Relaxed surfaces of NaS3Pt2 (R-3m)

Miller indices refer to the conventional cell with roughly a = 7.0 Å, c = 15.9 Å. A slab's termination, or an adsorbate's site, needn't be the most stable one. Unless it was free, the lattice is the bulk crystal's, which may come from another functional.

A (0001) slab (4 Na, 8 Pt and 12 S atoms), relaxed in RPBE:
24
Lattice="7.2108 0 0 -3.6054 6.2447 0 0 0 25.675" pbc="T T F"
Na 0 0 7.804
S 3.605 0.063 8.665
S 1.857 3.091 8.665
S 5.354 3.091 8.665
Pt 0 4.163 9.801
Pt 1.828 1.055 9.863
Pt 5.383 1.055 9.863
Pt 3.605 4.134 9.863
S 0 2.055 10.998
S -1.825 5.217 10.998
S 1.825 5.217 10.998
Na 3.605 2.082 12.371
Na 0 4.163 13.304
S 1.78 1.028 14.677
S 5.431 1.028 14.677
S 3.605 4.189 14.677
Pt 0 2.111 15.812
Pt -1.778 5.189 15.812
Pt 1.778 5.189 15.812
Pt 3.605 2.082 15.874
S -1.748 3.154 17.01
S 1.748 3.154 17.01
S 0 6.182 17.01
Na 0 0 17.871

A (0001) slab with H2O added as an adsorbate (2 H, 4 Na, 1 O, 8 Pt and 12 S atoms), relaxed in RPBE with the first 16 atoms held:
27
Lattice="7.2108 0 0 -3.6054 6.2447 0 0 0 25.675" pbc="T T F"
Na 0 0 6.554
S 3.605 0.063 7.415
S 1.857 3.091 7.415
S 5.354 3.091 7.415
Pt 1.828 1.055 8.613
Pt 5.383 1.055 8.613
Pt 3.605 4.134 8.613
Pt 0 4.163 8.551
S 0 2.055 9.748
S -1.825 5.217 9.748
S 1.825 5.217 9.748
Na 3.605 2.082 11.121
Na 0 4.163 12.054
S 1.78 1.028 13.427
S 5.431 1.028 13.427
S 3.605 4.189 13.427
Pt 0.005 2.104 14.563
Pt 3.603 2.084 14.625
Pt -1.787 5.194 14.558
Pt 1.786 5.188 14.563
S -1.746 3.154 15.75
S 1.748 3.154 15.759
S 0.001 6.179 15.75
Na 7.061 0.09 16.781
H -2.116 4.504 18.039
H -1.357 5.811 18.027
O -2.198 5.429 18.348
